Relaxed structures from a DFT study of the L12 Al3Sc(111) / 8.1 Cl atoms per nm² / L12 Al3Sc(111) junction

They can include metastable forms and reference structures, such as a clean host or a free molecule. Learned potentials proposed many of the starting structures, and made any amorphous part.

One of the parted halves (Al47Cl6Sc17), relaxed in r2SCAN with the first 24 atoms held:
70
Lattice="10.0101 0 0 -5.005 8.669 0 0 0 39" pbc="T T F"
Al 1.668 0 6.5
Sc 6.673 0 6.5
Al -0.834 1.445 6.5
Al 4.171 1.445 6.5
Sc 1.668 2.89 6.5
Al 6.673 2.89 6.5
Al -0.834 4.335 6.5
Al 4.171 4.335 6.5
Sc -3.337 5.779 6.5
Al 1.668 5.779 6.5
Al -0.834 7.224 6.5
Al 4.171 7.224 6.5
Sc 3.337 0 8.859
Al 8.342 0 8.859
Al 0.834 1.445 8.859
Al 5.839 1.445 8.859
Sc -1.668 2.89 8.859
Al 3.337 2.89 8.859
Al 0.834 4.335 8.859
Al 5.839 4.335 8.859
Al -1.668 5.779 8.859
Sc 3.337 5.779 8.859
Al -4.171 7.224 8.859
Al 0.834 7.224 8.859
Al 5.001 0.004 11.209
Al 2.508 1.431 11.231
Al 7.52 1.458 11.223
Al -0.004 2.887 11.22
Al -2.504 4.337 11.231
Al 2.502 4.33 11.221
Sc -0.01 5.786 11.231
Al 5.012 5.778 11.232
Al -2.514 7.228 11.231
Al 2.505 7.224 11.219
Sc 5.012 2.885 11.253
Sc 5 8.666 11.255
Sc 6.666 0.046 13.491
Sc 1.655 2.86 13.519
Al -0.825 4.306 13.608
Al 4.137 4.363 13.645
Sc -3.32 5.781 13.578
Al 1.689 5.8 13.612
Al -0.819 7.273 13.598
Al 9.166 1.433 13.688
Al 4.174 1.469 13.672
Al 6.673 2.902 13.674
Al 4.131 7.211 13.722
Al -3.351 8.657 13.673
Al 0.99 4.383 15.831
Al -1.553 5.808 15.797
Al 3.32 2.93 15.938
Al 5.701 4.33 15.933
Al 0.933 7.196 15.853
Al 0.825 1.381 15.96
Al 5.898 1.438 15.984
Al 3.311 8.626 16.037
Al 5.705 7.259 16.053
Sc -1.623 8.664 16.218
Sc -1.636 2.99 16.268
Sc 3.142 5.754 17.436
Al -3.193 5.702 17.832
Al -0.059 5.469 18.001
Sc 1.188 8.342 18.428
Sc 5.018 2.878 18.463
Cl -0.801 3.327 18.713
Cl 3.745 0.443 18.76
Cl 2.999 3.949 19.271
Cl 3.169 7.282 19.427
Cl 6.231 4.963 19.818
Cl 6.494 1.592 19.991

One of the parted halves (Al46Cl4Sc16), relaxed in r2SCAN with the first 24 atoms held:
66
Lattice="10.0101 0 0 -5.005 8.669 0 0 0 39" pbc="T T F"
Al 1.668 0 6.5
Sc 6.673 0 6.5
Al -0.834 1.445 6.5
Al 4.171 1.445 6.5
Sc 1.668 2.89 6.5
Al 6.673 2.89 6.5
Al -0.834 4.335 6.5
Al 4.171 4.335 6.5
Sc -3.337 5.779 6.5
Al 1.668 5.779 6.5
Al -0.834 7.224 6.5
Al 4.171 7.224 6.5
Sc 3.337 0 8.859
Al 8.342 0 8.859
Al 0.834 1.445 8.859
Al 5.839 1.445 8.859
Sc -1.668 2.89 8.859
Al 3.337 2.89 8.859
Al 0.834 4.335 8.859
Al 5.839 4.335 8.859
Al -1.668 5.779 8.859
Sc 3.337 5.779 8.859
Al -4.171 7.224 8.859
Al 0.834 7.224 8.859
Sc 0 0.004 11.217
Al 2.507 1.44 11.225
Al 7.503 1.445 11.231
Al -0.014 2.894 11.217
Sc 5.001 2.881 11.244
Al 7.513 4.317 11.238
Al 2.515 4.351 11.223
Sc -0.004 5.777 11.243
Al 5 5.781 11.226
Al -2.502 7.224 11.227
Al 2.499 7.221 11.242
Al -0.01 8.665 11.246
Sc 1.664 2.918 13.486
Sc 6.665 5.766 13.525
Al 1.694 0.015 13.622
Sc 6.655 0.023 13.58
Al -0.827 1.468 13.603
Al 6.687 2.917 13.634
Al 1.694 5.79 13.631
Al 4.182 7.237 13.619
Al -0.834 4.347 13.657
Al 4.174 4.327 13.666
Al -0.873 7.263 13.659
Al 4.153 1.467 13.755
Al 8.367 0.049 15.805
Al 0.926 1.449 15.846
Al 0.937 4.299 15.93
Al 0.805 7.176 15.863
Al -4.13 7.256 15.855
Al 5.862 1.548 16.033
Al 3.354 2.959 15.969
Al 5.85 4.283 15.98
Al -1.753 5.786 15.98
Sc -1.548 2.879 16.277
Sc 3.362 5.89 16.286
Sc 3.31 0.004 16.733
Al 0.011 5.706 17.936
Sc 9.911 0.022 18.188
Cl 5.275 0.906 18.151
Cl 8.714 2.101 18.768
Cl 3.755 6.584 18.768
Cl -2.826 8.619 19.065

One of the parted halves (Al47Cl3Sc15), relaxed in r2SCAN with the first 24 atoms held:
65
Lattice="10.0101 0 0 -5.005 8.669 0 0 0 39" pbc="T T F"
Al 1.56 0.253 29.365
Sc 6.566 0.253 29.365
Al -0.942 1.698 29.365
Al 4.063 1.698 29.365
Sc 1.56 3.142 29.365
Al 6.566 3.142 29.365
Al -0.942 4.587 29.365
Al 4.063 4.587 29.365
Sc -3.445 6.032 29.365
Al 1.56 6.032 29.365
Al -0.942 7.477 29.365
Al 4.063 7.477 29.365
Sc -0.108 0.253 31.724
Al 4.897 0.253 31.724
Al 2.395 1.698 31.724
Al 7.4 1.698 31.724
Al -0.108 3.142 31.724
Sc 4.897 3.142 31.724
Al -2.61 4.587 31.724
Al 2.395 4.587 31.724
Sc -0.108 6.032 31.724
Al 4.897 6.032 31.724
Al -2.61 7.477 31.724
Al 2.395 7.477 31.724
Cl 1.263 6.523 18.598
Cl 5.636 5.941 19.368
Cl 2.417 3.379 19.52
Sc 3.268 5.646 19.981
Al 0.02 5.957 20.45
Sc -3.497 6.058 21.874
Sc 1.582 3.271 21.982
Al 1.62 0.328 22.159
Al 6.597 0.34 22.211
Al -0.95 1.659 22.242
Al -1.096 4.367 22.159
Al -0.899 7.61 22.212
Al 4.135 1.672 22.328
Al 6.535 3.083 22.281
Al 3.995 7.561 22.275
Al 4.099 4.593 22.424
Al 1.657 6.17 22.402
Al -2.603 7.474 24.508
Al 4.907 0.254 24.576
Al 2.395 1.709 24.563
Al 7.409 1.713 24.572
Al -0.122 3.12 24.551
Al -2.64 4.589 24.56
Al 2.372 4.583 24.614
Sc -0.146 5.984 24.638
Al 4.913 6.062 24.585
Al 2.392 7.522 24.603
Sc -0.064 0.258 24.695
Sc 4.881 3.165 24.749
Sc 3.22 0.246 26.975
Al 8.239 0.257 27
Al 0.731 1.711 26.991
Al 5.736 1.685 27.002
Sc -1.777 3.148 26.979
Al 3.215 3.14 27.013
Al 0.72 4.589 26.996
Al 5.741 4.605 27.007
Al -1.784 6.033 26.982
Sc 3.227 6.03 26.986
Al -4.273 7.47 26.998
Al 0.715 7.467 26.989

One of the parted halves (Al46Cl3Sc16), relaxed in r2SCAN with the first 24 atoms held:
65
Lattice="10.0101 0 0 -5.005 8.669 0 0 0 39" pbc="T T F"
Al 1.668 0 6.5
Sc 6.673 0 6.5
Al -0.834 1.445 6.5
Al 4.171 1.445 6.5
Sc 1.668 2.89 6.5
Al 6.673 2.89 6.5
Al -0.834 4.335 6.5
Al 4.171 4.335 6.5
Sc -3.337 5.779 6.5
Al 1.668 5.779 6.5
Al -0.834 7.224 6.5
Al 4.171 7.224 6.5
Sc 3.337 0 8.859
Al 8.342 0 8.859
Al 0.834 1.445 8.859
Al 5.839 1.445 8.859
Sc -1.668 2.89 8.859
Al 3.337 2.89 8.859
Al 0.834 4.335 8.859
Al 5.839 4.335 8.859
Al -1.668 5.779 8.859
Sc 3.337 5.779 8.859
Al -4.171 7.224 8.859
Al 0.834 7.224 8.859
Sc 0.001 0 11.214
Al 4.989 0.001 11.235
Al 2.507 1.444 11.226
Al 7.505 1.449 11.226
Al -0.006 2.893 11.227
Sc 5.006 2.889 11.229
Al -2.494 4.319 11.237
Al 2.513 4.348 11.238
Al 5.003 5.775 11.226
Al -2.495 7.229 11.227
Al 2.504 7.215 11.227
Sc 0.001 5.779 11.269
Sc 6.66 0 13.52
Sc 1.679 2.902 13.524
Sc -3.328 5.766 13.521
Al 1.682 0.005 13.601
Al 9.166 1.452 13.601
Al 4.17 7.213 13.601
Al 4.178 1.47 13.673
Al 6.651 2.883 13.671
Al -0.843 4.315 13.679
Al 4.19 4.316 13.673
Al 1.693 5.781 13.676
Al -0.846 7.242 13.679
Al 8.338 0.008 15.816
Al 0.835 1.436 15.812
Al 5.828 7.223 15.811
Al 5.781 1.476 16.005
Al 3.394 2.927 16.007
Al 0.912 4.297 15.984
Al 5.842 4.269 16.004
Al -1.743 5.73 15.991
Al 0.824 7.314 15.982
Sc -1.604 2.831 16.315
Sc 3.35 5.866 16.32
Sc -1.757 8.644 16.318
Al 0.013 5.779 17.971
Sc 10.004 0.002 18.16
Cl 2.383 0.104 18.79
Cl 8.729 2.023 18.795
Cl 3.897 6.55 18.797

One of the parted halves (Al47Cl4Sc15), relaxed in r2SCAN with the first 24 atoms held:
66
Lattice="10.0101 0 0 -5.005 8.669 0 0 0 39" pbc="T T F"
Al 1.56 0.253 29.365
Sc 6.566 0.253 29.365
Al -0.942 1.698 29.365
Al 4.063 1.698 29.365
Sc 1.56 3.142 29.365
Al 6.566 3.142 29.365
Al -0.942 4.587 29.365
Al 4.063 4.587 29.365
Sc -3.445 6.032 29.365
Al 1.56 6.032 29.365
Al -0.942 7.477 29.365
Al 4.063 7.477 29.365
Sc -0.108 0.253 31.724
Al 4.897 0.253 31.724
Al 2.395 1.698 31.724
Al 7.4 1.698 31.724
Al -0.108 3.142 31.724
Sc 4.897 3.142 31.724
Al -2.61 4.587 31.724
Al 2.395 4.587 31.724
Sc -0.108 6.032 31.724
Al 4.897 6.032 31.724
Al -2.61 7.477 31.724
Al 2.395 7.477 31.724
Cl -0.147 5.951 18.257
Cl 6.075 1.186 19.154
Cl 2.484 3.164 19.414
Cl 6.066 5.292 19.415
Sc 4.862 3.241 20.051
Al -0.208 5.833 20.357
Al 6.474 0.46 21.336
Sc 1.659 3.201 21.875
Sc -3.414 5.926 21.879
Al 1.549 0.231 22.178
Al 1.588 6.208 22.243
Al -0.874 7.563 22.224
Al 9.013 1.61 22.282
Al -1.007 4.35 22.261
Al 4.011 7.551 22.282
Al 4.127 1.63 22.356
Al 6.57 3.028 22.387
Al 4.022 4.738 22.354
Al 2.382 1.706 24.532
Al 2.372 4.594 24.543
Al -2.609 7.466 24.509
Al 2.392 7.506 24.546
Al 4.941 0.25 24.551
Al 7.399 1.667 24.585
Al -0.084 3.115 24.555
Al -2.623 4.583 24.561
Al 4.931 6.058 24.569
Sc -0.124 6.001 24.674
Sc -0.081 0.25 24.75
Sc 4.876 3.171 24.753
Sc 3.221 0.252 26.959
Al 8.234 0.25 27.013
Al 0.728 1.71 27.01
Al 5.729 1.694 27.005
Sc -1.775 3.149 26.973
Al 3.208 3.143 27.003
Al 0.723 4.587 26.997
Al 5.737 4.601 27.009
Al -1.778 6.037 26.993
Sc 3.226 6.031 26.968
Al -4.269 7.464 27.009
Al 0.717 7.462 26.998

One of the parted halves (Al45Cl3Sc16), relaxed in r2SCAN with the first 24 atoms held:
64
Lattice="10.0101 0 0 -5.005 8.669 0 0 0 39" pbc="T T F"
Al 1.668 0 6.5
Sc 6.673 0 6.5
Al -0.834 1.445 6.5
Al 4.171 1.445 6.5
Sc 1.668 2.89 6.5
Al 6.673 2.89 6.5
Al -0.834 4.335 6.5
Al 4.171 4.335 6.5
Sc -3.337 5.779 6.5
Al 1.668 5.779 6.5
Al -0.834 7.224 6.5
Al 4.171 7.224 6.5
Sc 3.337 0 8.859
Al 8.342 0 8.859
Al 0.834 1.445 8.859
Al 5.839 1.445 8.859
Sc -1.668 2.89 8.859
Al 3.337 2.89 8.859
Al 0.834 4.335 8.859
Al 5.839 4.335 8.859
Al -1.668 5.779 8.859
Sc 3.337 5.779 8.859
Al -4.171 7.224 8.859
Al 0.834 7.224 8.859
Sc 0.001 0 11.225
Al 4.989 0 11.234
Al 2.507 1.442 11.224
Al 7.507 1.45 11.223
Al -0.004 2.893 11.224
Al -2.495 4.321 11.236
Al 2.511 4.347 11.235
Sc 0 5.779 11.249
Al 5.001 5.776 11.224
Al -2.498 7.227 11.224
Al 2.502 7.219 11.223
Sc 5.005 2.889 11.25
Sc 6.656 0 13.52
Sc 1.678 2.906 13.524
Sc -3.328 5.763 13.523
Al 1.689 0 13.6
Al -0.845 1.462 13.599
Al 4.161 7.208 13.599
Al 4.177 1.462 13.688
Al 6.655 2.887 13.686
Al -0.823 4.349 13.686
Al 4.182 4.321 13.686
Al 1.65 5.783 13.684
Al -0.829 7.207 13.687
Al 8.332 0.001 15.808
Al 0.833 1.449 15.807
Al 5.838 7.219 15.808
Al 5.767 1.444 16.034
Al 3.369 2.949 16.038
Al 5.869 4.273 16.035
Al 0.863 4.397 16.033
Al -1.637 5.721 16.038
Al 0.76 7.224 16.031
Sc 3.224 0 16.264
Sc 8.39 2.798 16.26
Sc 3.385 5.871 16.259
Sc 10.003 0.002 18.139
Cl -1.203 2.087 18.749
Cl 3.788 6.593 18.747
Cl 2.395 0.004 18.751

One of the parted halves (Al48Cl4Sc15), relaxed in r2SCAN with the first 24 atoms held:
67
Lattice="10.0101 0 0 -5.005 8.669 0 0 0 39" pbc="T T F"
Al 1.56 0.253 29.365
Sc 6.566 0.253 29.365
Al -0.942 1.698 29.365
Al 4.063 1.698 29.365
Sc 1.56 3.142 29.365
Al 6.566 3.142 29.365
Al -0.942 4.587 29.365
Al 4.063 4.587 29.365
Sc -3.445 6.032 29.365
Al 1.56 6.032 29.365
Al -0.942 7.477 29.365
Al 4.063 7.477 29.365
Sc -0.108 0.253 31.724
Al 4.897 0.253 31.724
Al 2.395 1.698 31.724
Al 7.4 1.698 31.724
Al -0.108 3.142 31.724
Sc 4.897 3.142 31.724
Al -2.61 4.587 31.724
Al 2.395 4.587 31.724
Sc -0.108 6.032 31.724
Al 4.897 6.032 31.724
Al -2.61 7.477 31.724
Al 2.395 7.477 31.724
Cl -0.11 5.907 18.173
Cl 6.413 1.261 19.144
Cl 2.496 3.411 19.403
Cl 6.074 5.22 19.384
Sc 4.877 3.147 20.036
Al 3.185 0.085 20.277
Al -0.33 6.065 20.265
Al 6.661 0.46 21.316
Sc -3.393 5.956 21.823
Sc 1.717 3.148 21.866
Al 1.434 0.219 22.23
Al -0.93 4.442 22.213
Al 1.561 6.18 22.202
Al -0.956 1.67 22.275
Al 4.025 4.771 22.32
Al 3.971 7.568 22.264
Al 4.213 1.551 22.351
Al 6.624 3.033 22.359
Al -0.793 7.516 22.422
Al 2.392 1.698 24.536
Al -2.612 4.576 24.544
Al 2.376 4.587 24.535
Al 2.395 7.495 24.541
Al 4.969 0.249 24.637
Al 7.409 1.671 24.578
Al -0.08 3.119 24.555
Al 4.927 6.055 24.56
Al -2.623 7.443 24.56
Sc -0.086 0.251 24.738
Sc 4.875 3.165 24.704
Sc -0.114 5.998 24.695
Sc 3.215 0.253 26.975
Al 8.233 0.251 27.007
Al 0.73 1.714 27.004
Al 5.731 1.703 26.999
Al 3.212 3.142 26.99
Sc -1.769 3.151 26.977
Al 0.728 4.581 27.001
Al 5.736 4.599 26.99
Al -1.786 6.036 26.998
Sc 3.224 6.028 26.968
Al -4.274 7.464 27.01
Al 0.721 7.468 27.006

One of the parted halves (Al47Cl6Sc17), relaxed in r2SCAN with the first 24 atoms held:
70
Lattice="10.0101 0 0 -5.005 8.669 0 0 0 39" pbc="T T F"
Al 1.668 0 6.5
Sc 6.673 0 6.5
Al -0.834 1.445 6.5
Al 4.171 1.445 6.5
Sc 1.668 2.89 6.5
Al 6.673 2.89 6.5
Al -0.834 4.335 6.5
Al 4.171 4.335 6.5
Sc -3.337 5.779 6.5
Al 1.668 5.779 6.5
Al -0.834 7.224 6.5
Al 4.171 7.224 6.5
Sc 3.337 0 8.859
Al 8.342 0 8.859
Al 0.834 1.445 8.859
Al 5.839 1.445 8.859
Sc -1.668 2.89 8.859
Al 3.337 2.89 8.859
Al 0.834 4.335 8.859
Al 5.839 4.335 8.859
Al -1.668 5.779 8.859
Sc 3.337 5.779 8.859
Al -4.171 7.224 8.859
Al 0.834 7.224 8.859
Al 5.005 0.001 11.218
Sc 9.993 0.004 11.232
Al 2.492 1.448 11.246
Al 7.516 1.463 11.226
Sc 5.008 2.887 11.242
Al -2.493 4.324 11.235
Al 2.505 4.325 11.244
Sc 0.007 5.768 11.218
Al 4.994 5.772 11.225
Al -2.51 7.229 11.222
Al 2.509 7.21 11.223
Al -0.001 2.887 11.253
Sc 6.706 0.023 13.524
Sc 6.667 5.773 13.534
Al -0.863 7.251 13.548
Al 1.683 0.001 13.611
Sc 1.65 2.903 13.643
Al 4.161 4.313 13.641
Al 1.676 5.786 13.606
Al 4.189 7.226 13.625
Al 4.152 1.428 13.68
Al -0.814 1.478 13.693
Al 6.707 2.887 13.651
Al -0.842 4.361 13.691
Al 0.733 7.292 15.686
Al 5.848 4.331 15.82
Al -1.664 5.944 15.948
Al -4.089 7.256 15.916
Al 3.362 8.654 15.89
Al 1.02 1.291 16.024
Al 5.786 1.42 15.983
Al 3.335 2.759 16.027
Al 0.809 4.427 15.976
Sc 3.339 5.78 16.221
Sc 8.333 2.877 16.51
Sc -1.466 8.645 17.704
Al 0.11 6.076 17.949
Al 1.637 8.393 17.914
Sc 5.066 3.308 18.292
Cl 0.204 2.019 18.396
Sc 4.769 8.193 18.365
Cl 4.005 5.552 18.825
Cl 7.38 3.549 18.928
Cl -3.102 7.686 19.447
Cl 4.063 1.541 19.66
Cl 2.754 8.565 19.89

One of the parted halves (Al46ClSc14), relaxed in r2SCAN with the first 24 atoms held:
61
Lattice="10.0101 0 0 -5.005 8.669 0 0 0 39" pbc="T T F"
Al 1.56 0.253 29.365
Sc 6.566 0.253 29.365
Al -0.942 1.698 29.365
Al 4.063 1.698 29.365
Sc 1.56 3.142 29.365
Al 6.566 3.142 29.365
Al -0.942 4.587 29.365
Al 4.063 4.587 29.365
Sc -3.445 6.032 29.365
Al 1.56 6.032 29.365
Al -0.942 7.477 29.365
Al 4.063 7.477 29.365
Sc -0.108 0.253 31.724
Al 4.897 0.253 31.724
Al 2.395 1.698 31.724
Al 7.4 1.698 31.724
Al -0.108 3.142 31.724
Sc 4.897 3.142 31.724
Al -2.61 4.587 31.724
Al 2.395 4.587 31.724
Sc -0.108 6.032 31.724
Al 4.897 6.032 31.724
Al -2.61 7.477 31.724
Al 2.395 7.477 31.724
Cl 3.118 3.735 20.222
Al 6.622 0.275 22.132
Al 4.084 4.753 22.135
Al 1.64 0.258 22.156
Al -0.964 1.691 22.189
Al 6.563 3.128 22.204
Sc 1.598 3.16 22.166
Al -0.979 4.534 22.154
Al -0.911 7.499 22.243
Al 4.027 7.492 22.209
Al 4.172 1.552 22.345
Sc -3.427 6.054 22.324
Al 1.541 6.167 22.31
Al 7.395 1.701 24.53
Al 2.385 4.63 24.546
Al 4.924 0.242 24.598
Al 2.407 1.703 24.595
Al -0.117 3.128 24.573
Sc 4.856 3.207 24.631
Al -2.617 4.555 24.604
Al 4.902 6.068 24.637
Al -2.571 7.509 24.618
Al 2.379 7.506 24.568
Sc -0.057 0.251 24.661
Sc -0.145 5.986 24.698
Sc 3.225 0.256 26.995
Al 8.227 0.256 26.983
Al 0.729 1.707 26.993
Al 5.732 1.694 26.975
Sc -1.777 3.142 26.975
Al 3.219 3.142 26.99
Al 0.732 4.574 27.002
Al 5.734 4.589 27.001
Al -1.789 6.033 27.012
Sc 3.224 6.026 26.975
Al -4.278 7.47 27.002
Al 0.731 7.483 26.997
